Relaxed surfaces of SrBaV2O6 (P63/mmc)

Miller indices refer to the conventional cell with roughly a = 5.6 Å, c = 9.3 Å. A slab's termination, or an adsorbate's site, needn't be the most stable one. Unless it was free, the lattice is the bulk crystal's, which may come from another functional.

A (10-12) slab (8 Ba, 48 O, 8 Sr and 16 V atoms, net moment 16 μB), relaxed in r2SCAN with the first 29 atoms held:
80
Lattice="5.5794 0 0 0 13.3839 0 0 0 29.1717" pbc="T T F"
O 1.268 0.681 12.459
O 4.312 0.681 12.459
Ba 2.79 6.845 12.965
O 0 6.739 13.067
V 0 4.796 13.155
O 0 2.917 13.522
Sr 2.79 2.917 13.522
Sr 0 9.609 13.522
O 2.79 9.609 13.522
V 0 1.039 13.89
O 0 12.48 13.978
Ba 2.79 12.374 14.079
O 1.268 5.153 14.586
O 4.312 5.153 14.586
V 0 6.568 15.004
O 1.395 1.173 15.194
O 4.185 1.173 15.194
O 1.395 7.865 15.194
O 4.185 7.865 15.194
V 2.79 9.162 15.383
O 1.522 10.576 15.802
O 4.058 10.576 15.802
Ba 0 3.356 16.308
O 2.79 3.25 16.41
V 2.79 1.307 16.498
O 0 6.12 16.865
Sr 2.79 6.12 16.865
Sr 0 12.812 16.865
O 2.79 12.812 16.865
O 0 12.339 7.457
V 5.522 0.267 8.435
O 4.039 1.18 8.434
O 1.333 1.317 8.394
O 1.316 7.73 8.427
V 2.734 2.673 8.742
O 4.031 8.128 8.702
O 3.992 3.967 9.032
Ba 0.082 10.181 9.141
O 1.468 4.073 9.173
Sr 5.375 5.971 9.38
V 2.584 7.824 9.5
O 2.962 10.759 9.791
O 5.561 12.992 10.076
O 2.844 6.273 10.201
Sr 2.808 13.272 10.494
O 2.746 2.417 10.627
V 2.729 4.359 10.562
Ba 5.539 2.471 10.766
O 1.831 8.712 10.898
O 4.381 9.045 11.345
V 3.078 10.106 11.388
O 4.157 4.569 11.828
O 1.255 11.32 11.833
O 1.377 4.578 11.895
O 4.06 11.516 11.975
V 0.053 12.576 12.115
V 2.803 10.958 17.197
O 2.838 8.91 17.376
Ba 0.067 8.987 17.357
O 1.509 1.62 18.013
O 4.094 1.602 17.99
V 2.789 3.024 18.454
O 4.395 11.109 18.462
O 4.04 4.438 18.587
V 5.56 5.675 18.633
O 1.577 11.075 18.677
O 1.204 4.277 18.902
O 1.419 6.973 19.281
O 4.466 6.909 19.708
Ba 2.803 13.242 19.725
Sr 5.554 2.218 19.786
Sr 2.902 9.25 19.802
V 5.394 11.327 20.004
O 0.137 13.058 20.058
O 2.894 2.593 20.318
O 0.376 9.349 20.463
V 0.339 7.592 20.653
Ba 2.77 5.187 20.879
O 4.069 11.093 21.051
O 0.796 6.638 21.964

A (10-12) slab (8 Ba, 48 O, 8 Sr and 16 V atoms, net moment 16 μB), relaxed in r2SCAN with the first 32 atoms held:
80
Lattice="5.5794 0 0 0 13.3839 0 0 0 29.7796" pbc="T T F"
O 1.268 0.681 12.459
O 4.312 0.681 12.459
Ba 2.79 6.845 12.965
O 0 6.739 13.067
V 0 4.796 13.155
O 0 2.917 13.522
Sr 2.79 2.917 13.522
Sr 0 9.609 13.522
O 2.79 9.609 13.522
V 0 1.039 13.89
O 0 12.48 13.978
Ba 2.79 12.374 14.079
O 1.268 5.153 14.586
O 4.312 5.153 14.586
V 0 6.568 15.004
O 1.395 1.173 15.194
O 4.185 1.173 15.194
O 1.395 7.865 15.194
O 4.185 7.865 15.194
V 2.79 9.162 15.383
O 1.522 10.576 15.802
O 4.058 10.576 15.802
Ba 0 3.356 16.308
O 2.79 3.25 16.41
V 2.79 1.307 16.498
O 0 6.12 16.865
Sr 2.79 6.12 16.865
Sr 0 12.812 16.865
O 2.79 12.812 16.865
V 2.79 10.934 17.233
O 2.79 8.991 17.321
Ba 0 8.885 17.422
O 0.411 12.567 7.407
O 4.319 1.833 8.118
V 5.015 0.08 8.351
O 3.636 12.558 8.444
O 1.561 1.403 8.57
O 2.086 4.081 8.64
V 2.765 2.505 8.704
O 4.679 7.998 8.791
Ba 0.109 10.461 9.217
O 2.719 9.781 9.399
O 4.514 4.691 9.475
V 3.354 8.215 9.774
O 2.666 6.582 10.046
O 5.544 13.212 10.071
V 3.077 4.655 10.3
O 3.013 2.568 10.461
Sr 0.265 6.563 10.531
Sr 2.695 13.247 10.602
Ba 0.108 2.55 10.71
O 4.141 8.574 11.285
O 1.465 8.719 11.342
O 1.454 4.639 11.692
V 2.661 10.005 11.675
O 4.076 11.294 11.666
O 1.328 11.362 11.732
O 4.178 4.691 11.956
V 5.523 12.624 12.038
O 1.475 1.582 18.029
O 4.116 1.579 18.013
V 2.792 3.055 18.397
O 1.387 4.379 18.603
O 4.186 4.402 18.612
O 1.435 11.112 18.729
O 4.19 11.164 18.684
V 0.005 5.708 18.781
O 1.361 7.117 19.13
O 4.36 7.135 19.365
Ba 2.799 13.368 19.682
Sr 0.011 2.561 19.757
Sr 2.911 8.984 19.829
V 0.005 11.151 19.836
O 2.821 2.635 20.219
O 5.478 9.497 20.495
O 0.023 12.743 20.526
V 0.357 7.357 20.715
Ba 2.872 5.318 20.811
O 0.09 5.533 20.89
O 1.716 7.739 21.675

A (11-22) slab (10 Ba, 60 O, 10 Sr and 20 V atoms, net moment 20 μB), relaxed in r2SCAN with the first 32 atoms held:
100
Lattice="9.6639 0 0 0 10.8106 0 0 0 27.6385" pbc="T T F"
V 3.221 4.165 12.145
V 1.611 9.571 12.145
O 3.953 2.414 12.57
O 0.879 7.82 12.57
Sr 0 5.051 12.679
O 4.832 5.051 12.679
O 0 10.457 12.679
Sr 4.832 10.457 12.679
O 8.785 2.283 12.788
O 5.711 7.689 12.788
V 8.053 0.532 13.213
V 6.443 5.937 13.213
Ba 1.611 1.629 13.874
O 6.589 1.629 13.874
O 2.416 4.332 13.874
O 7.248 4.332 13.874
Ba 3.221 7.034 13.874
O 7.907 7.034 13.874
O 2.416 9.737 13.874
O 7.248 9.737 13.874
V 8.053 2.726 14.535
V 6.443 8.131 14.535
O 8.785 0.975 14.96
O 5.711 6.38 14.96
O 0 3.612 15.068
Sr 4.832 3.612 15.068
Sr 0 9.017 15.068
O 4.832 9.017 15.068
O 3.953 0.843 15.177
O 0.879 6.249 15.177
V 1.611 4.498 15.602
V 3.221 9.903 15.602
O 9.583 2.72 7.778
O 4.913 8.125 7.778
O 8.942 5.336 8.165
O 5.553 10.742 8.165
Sr 5.037 2.531 8.375
Sr 9.458 7.936 8.375
V 8.261 3.337 8.592
V 6.234 8.743 8.592
O 6.651 4.367 8.774
O 7.845 9.773 8.774
O 2.683 1.786 9.115
O 7.345 1.817 9.099
Ba 1.622 4.421 9.068
O 2.149 7.192 9.115
O 7.151 7.222 9.099
Ba 3.21 9.826 9.068
V 6.542 0.193 9.659
V 7.954 5.598 9.659
O 8.865 3.785 10.234
O 5.631 9.191 10.234
O 3.999 3.781 10.338
O 0.833 9.186 10.338
O 4.917 1.109 10.439
O 9.579 6.514 10.439
Sr 0.022 1.245 10.517
Sr 4.81 6.651 10.517
V 3.241 1.91 10.798
V 1.59 7.316 10.798
O 7.342 0.307 11.406
O 1.765 3.044 11.418
O 7.154 5.713 11.406
O 3.067 8.449 11.418
O 2.451 0.371 11.459
O 2.381 5.776 11.459
Ba 6.435 3.055 11.553
Ba 8.06 8.46 11.553
Ba 6.357 0.201 16.207
O 2.449 2.914 16.245
Ba 8.139 5.607 16.207
O 2.383 8.319 16.245
O 1.745 0.172 16.303
O 3.087 5.578 16.303
O 7.319 2.962 16.385
O 7.177 8.367 16.385
V 3.216 1.273 17.073
Sr 0.11 1.923 17.108
V 1.616 6.678 17.073
Sr 4.722 7.329 17.108
O 0.883 4.916 17.39
O 3.948 10.322 17.39
O 4.833 2.209 17.562
O 5.551 4.789 17.636
O 9.663 7.614 17.562
O 8.945 10.194 17.636
V 6.455 2.934 18.009
V 8.04 8.34 18.009
O 2.287 1.558 18.497
O 2.545 6.963 18.497
O 7.382 1.344 18.607
O 7.114 6.749 18.607
Ba 3.03 4.216 18.75
Ba 1.802 9.621 18.75
V 6.267 5.334 19.157
V 8.228 10.739 19.157
O 7.184 3.879 19.483
O 7.312 9.284 19.483
O 9.517 0.169 20.148
O 4.979 5.575 20.148

A (10-10) slab (6 Ba, 36 O, 6 Sr and 12 V atoms, net moment 12 μB), relaxed in r2SCAN with the first 24 atoms held:
60
Lattice="5.5794 0 0 0 9.2596 0 0 0 30.2958" pbc="T T F"
O 0 0 12.732
Sr 2.79 0 12.732
O 0 4.63 12.732
Sr 2.79 4.63 12.732
O 1.268 6.945 13.611
O 4.312 6.945 13.611
Ba 0 2.315 14.343
V 0 5.664 14.343
V 0 8.225 14.343
O 2.79 2.315 14.489
O 1.395 0 15.148
O 4.185 0 15.148
O 1.395 4.63 15.148
O 4.185 4.63 15.148
O 0 6.945 15.807
V 2.79 1.034 15.953
V 2.79 3.595 15.953
Ba 2.79 6.945 15.953
O 1.522 2.315 16.685
O 4.058 2.315 16.685
Sr 0 0 17.564
O 2.79 0 17.564
Sr 0 4.63 17.564
O 2.79 4.63 17.564
O 2.79 4.471 7.9
Sr 0 4.966 8.261
O 1.566 6.855 8.882
O 4.014 6.855 8.882
V 2.79 5.472 9.265
O 0 2.455 9.542
Ba 2.79 2.243 9.554
V 2.79 8.035 9.804
O 1.456 9.228 10.229
O 4.123 9.228 10.229
O 1.427 4.648 10.336
O 4.153 4.648 10.336
V 0 1.028 10.983
V 0 3.551 11.145
Ba 0 6.96 11.191
O 2.79 7.091 11.221
O 1.284 2.306 11.791
O 4.296 2.306 11.791
O 1.506 6.936 18.505
O 4.073 6.936 18.505
Ba 2.79 2.33 19.105
O 0 2.462 19.074
V 2.79 8.181 19.151
V 2.79 5.658 19.313
O 1.363 0.019 19.96
O 4.216 0.019 19.96
O 1.333 4.598 20.067
O 4.246 4.598 20.067
V 0 3.405 20.492
Ba 0 6.873 20.742
O 2.79 7.085 20.753
V 0 0.843 21.031
O 1.224 2.225 21.414
O 4.356 2.225 21.414
Sr 2.79 0.336 22.035
O 0 9.101 22.396

A (11-20) slab (8 Ba, 48 O, 8 Sr and 16 V atoms, net moment 16 μB), relaxed in r2SCAN with the first 32 atoms held:
80
Lattice="9.2596 0 0 0 9.6639 0 0 0 26.9589" pbc="T T F"
Sr 0 0 12.085
Sr 4.63 0 12.085
O 2.315 1.757 12.085
V 1.034 3.221 12.085
V 3.595 3.221 12.085
Ba 6.945 3.221 12.085
O 0 4.832 12.085
O 4.63 4.832 12.085
Ba 2.315 6.443 12.085
V 5.664 6.443 12.085
V 8.225 6.443 12.085
O 6.945 7.907 12.085
O 2.315 3.953 13.352
O 6.945 5.711 13.352
O 0 2.416 13.479
O 4.63 2.416 13.479
O 0 7.248 13.479
O 4.63 7.248 13.479
O 6.945 0.879 13.606
O 2.315 8.785 13.606
O 0 0 14.874
O 4.63 0 14.874
Ba 2.315 1.611 14.874
V 5.664 1.611 14.874
V 8.225 1.611 14.874
O 6.945 3.075 14.874
Sr 0 4.832 14.874
Sr 4.63 4.832 14.874
O 2.315 6.589 14.874
V 1.034 8.053 14.874
V 3.595 8.053 14.874
Ba 6.945 8.053 14.874
O 4.434 2.74 8.026
O 9.063 6.924 8.026
O 6.883 0.859 8.196
O 2.253 8.805 8.196
V 5.451 1.827 8.986
V 0.821 7.836 8.986
O 4.582 0.06 9.303
Ba 2.224 1.564 9.271
O 6.998 2.995 9.318
O 2.368 6.669 9.318
Ba 6.853 8.1 9.271
O 9.212 9.604 9.303
Sr 4.303 4.848 9.54
Sr 8.933 4.816 9.54
V 8.001 1.38 9.552
V 3.371 8.284 9.552
O 0.019 2.435 10.514
O 4.648 7.229 10.514
O 4.659 2.409 10.681
O 2.327 3.963 10.714
O 6.957 5.701 10.714
O 0.029 7.255 10.681
O 7.108 0.733 10.831
O 2.478 8.931 10.831
O 2.478 4.099 16.128
O 7.108 5.564 16.128
O 6.957 0.869 16.245
O 2.327 8.795 16.245
O 0.029 2.423 16.278
O 4.659 7.241 16.278
O 4.648 2.397 16.445
O 0.019 7.267 16.445
Sr 4.303 0.016 17.419
V 3.371 3.452 17.407
V 8.001 6.212 17.407
Sr 8.933 9.648 17.419
O 2.368 1.837 17.641
O 6.998 7.827 17.641
Ba 6.853 3.268 17.688
O 9.212 4.772 17.656
O 4.582 4.891 17.656
Ba 2.224 6.396 17.688
V 0.821 3.004 17.973
V 5.451 6.659 17.973
O 2.253 3.973 18.763
O 6.883 5.691 18.763
O 9.063 2.092 18.933
O 4.434 7.572 18.933

A (11-23) slab (10 Ba, 60 O, 10 Sr and 20 V atoms, net moment 20 μB), relaxed in r2SCAN with the first 37 atoms held:
100
Lattice="9.6639 0 0 4.8319 12.4813 0 0 0 26.0539" pbc="T T F"
O 3.953 2.261 11.099
V 3.221 0.461 11.181
Sr 4.832 4.999 11.522
O 9.664 4.999 11.522
O 7.248 11.239 11.522
O 12.08 11.239 11.522
O 5.711 7.737 11.945
V 6.443 9.537 11.863
O 1.757 1.411 12.039
Ba 6.443 1.411 12.039
O 10.543 7.566 12.134
V 11.275 5.766 12.215
O 2.416 4.064 12.557
O 7.248 4.064 12.557
O 4.832 10.304 12.557
Sr 9.664 10.304 12.557
V 3.221 2.361 12.898
O 3.953 0.561 12.98
O 3.075 6.716 13.074
Ba 8.053 6.716 13.074
O 8.785 0.39 13.168
V 12.885 11.072 13.25
O 4.832 3.128 13.591
Sr 9.664 3.128 13.591
O 7.248 9.369 13.591
O 12.08 9.369 13.591
V 11.275 7.666 13.933
O 10.543 5.866 14.015
Ba 6.443 12.022 14.109
O 11.421 12.022 14.109
O 5.711 5.696 14.203
V 6.443 3.896 14.285
O 2.416 2.193 14.626
O 7.248 2.193 14.626
Sr 4.832 8.434 14.626
O 9.664 8.434 14.626
V 8.053 0.49 14.968
O 9.98 9.216 7.209
Ba 6.517 5.288 8.013
O 11.081 5.58 8.132
V 11.286 9.318 8.206
O 12.082 10.888 8.196
O 3.926 4.476 8.427
O 12.286 7.902 8.39
O 9.492 1.396 8.566
O 7.376 7.723 8.614
V 2.934 5.935 8.707
Sr 4.73 2.028 8.922
Ba 7.956 10.359 8.892
O 8.657 4.003 9.023
V 8.168 2.141 9.229
O 6.905 0.858 9.365
O 2.604 0.659 9.496
O 4.924 6.801 9.477
Ba 1.496 3.246 9.847
Sr 9.546 7.002 9.792
O 10.55 9.508 9.816
V 11.31 11.456 9.837
O 6.393 3.446 9.957
V 6.324 7.715 10.041
O 5.685 9.464 9.984
O 9.651 12.048 10.396
O 2.529 5.891 10.491
O 7.273 5.958 10.505
V 7.946 4.253 10.813
Sr 5.005 12.389 10.801
O 8.741 2.344 10.943
O 7.925 8.695 11.022
Ba 12.955 8.511 11.052
O 7.921 4.747 15.128
Ba 3.296 4.856 15.097
O 13.649 11.075 15.056
O 8.767 11.238 15.163
Sr 4.994 1.166 15.376
V 7.871 9.072 15.381
O 7.282 7.477 15.645
O 9.686 1.389 15.707
O 12.061 7.55 15.737
O 5.689 3.934 16.13
O 6.471 10.049 16.062
V 6.416 5.712 16.19
Ba 11.22 10.213 16.197
V 1.643 1.978 16.3
Sr 9.577 6.294 16.3
O 10.53 3.885 16.387
O 7.5 0.277 16.648
O 4.787 6.633 16.712
O 2.087 0.085 16.828
V 8.253 11.299 16.825
O 8.704 9.571 17.089
Ba 7.967 3.006 17.301
V 3.283 7.342 17.311
Sr 4.8 11.227 17.27
O 7.427 5.608 17.531
O 9.507 12.128 17.509
O 2.648 2.716 17.616
O 13.126 8.986 17.776
O 11.871 5.927 17.936
V 11.256 4.176 18.078
O 9.991 3.783 19.045

A (11-24) slab (12 Ba, 72 O, 12 Sr and 24 V atoms, net moment 24 μB), relaxed in r2SCAN with the first 40 atoms held:
120
Lattice="9.6639 0 0 0 14.5003 0 0 0 25.6927" pbc="T T F"
O 0 0.81 11.463
Sr 4.832 0.81 11.463
O 1.757 4.435 11.463
Ba 6.443 4.435 11.463
O 0 8.06 11.463
Sr 4.832 8.06 11.463
Ba 3.221 11.685 11.463
O 7.907 11.685 11.463
V 8.053 1.47 12.259
O 3.953 3.459 12.272
V 1.611 8.72 12.259
O 5.711 10.709 12.272
O 8.785 3.263 12.435
V 3.221 5.252 12.448
O 2.416 6.986 12.354
O 7.248 6.986 12.354
O 0.879 10.514 12.435
V 6.443 12.503 12.448
O 2.416 14.237 12.354
O 7.248 14.237 12.354
Ba 1.611 2.288 13.244
O 6.589 2.288 13.244
Sr 0 5.913 13.244
O 4.832 5.913 13.244
O 3.075 9.538 13.244
Ba 8.053 9.538 13.244
Sr 0 13.163 13.244
O 4.832 13.163 13.244
V 6.443 6.573 14.04
V 3.221 13.824 14.04
O 8.785 1.312 14.054
O 2.416 4.839 14.135
O 7.248 4.839 14.135
O 0.879 8.562 14.054
O 2.416 12.09 14.135
O 7.248 12.09 14.135
O 3.953 1.117 14.216
V 8.053 3.106 14.23
O 5.711 8.367 14.216
V 1.611 10.356 14.23
O 9.498 4.967 7.946
O 0.166 12.217 7.946
Ba 3.15 1.565 8.024
Ba 6.514 8.815 8.024
O 8.091 2.002 8.158
O 1.573 9.252 8.158
O 5.717 0.686 8.348
O 3.947 7.936 8.348
Sr 4.763 5.478 8.488
Sr 4.901 12.728 8.488
O 6.892 4.309 8.62
O 2.772 11.559 8.62
V 8.167 5.574 8.717
V 1.497 12.824 8.717
O 0.997 0.217 8.764
V 6.582 2.168 8.849
O 2.574 4.101 8.793
O 8.667 7.467 8.764
V 3.082 9.418 8.849
O 7.09 11.352 8.793
Ba 1.501 6.602 9.502
Ba 8.163 13.852 9.502
O 4.812 2.921 9.573
O 4.852 10.171 9.573
O 6.437 6.772 9.725
O 3.227 14.022 9.725
Sr 0.043 3.083 9.937
Sr 9.621 10.333 9.937
V 3.179 3.66 10.415
V 6.484 10.91 10.415
O 2.349 1.95 10.507
O 8.748 5.53 10.455
O 7.315 9.2 10.507
O 0.916 12.78 10.455
V 1.67 0.163 10.611
O 7.135 1.866 10.563
V 7.993 7.413 10.611
O 2.529 9.116 10.563
O 3.961 5.504 10.663
O 5.703 12.754 10.663
Sr 4.809 3.438 14.665
Sr 4.855 10.688 14.665
O 1.731 0.102 14.997
Ba 6.344 0.076 14.985
Ba 3.32 7.327 14.985
O 7.933 7.352 14.997
O 0.015 3.758 15.299
O 9.648 11.008 15.299
V 1.689 4.352 15.749
V 7.975 11.602 15.749
O 2.462 2.694 15.802
O 5.742 6.432 15.849
O 7.202 9.944 15.802
O 3.921 13.682 15.849
O 7.206 2.728 16.031
O 2.458 9.978 16.031
O 0.845 6.233 16.123
O 8.819 13.483 16.123
V 3.156 0.931 16.19
V 6.508 8.181 16.19
Sr 0.057 1.331 16.366
Sr 9.607 8.582 16.366
O 4.87 1.665 16.876
O 4.794 8.916 16.876
Ba 7.858 5.278 17.089
Ba 1.806 12.529 17.089
O 2.7 4.941 17.179
O 6.964 12.191 17.179
O 2.194 0.628 17.525
V 6.433 2.12 17.494
O 7.47 7.878 17.525
V 3.231 9.37 17.494
V 1.582 6.198 17.82
V 8.082 13.448 17.82
O 7.492 0.719 17.874
O 2.171 7.97 17.874
O 6.509 3.368 18.539
O 3.154 10.618 18.539
O 0.318 5.732 18.746
O 9.345 12.982 18.746
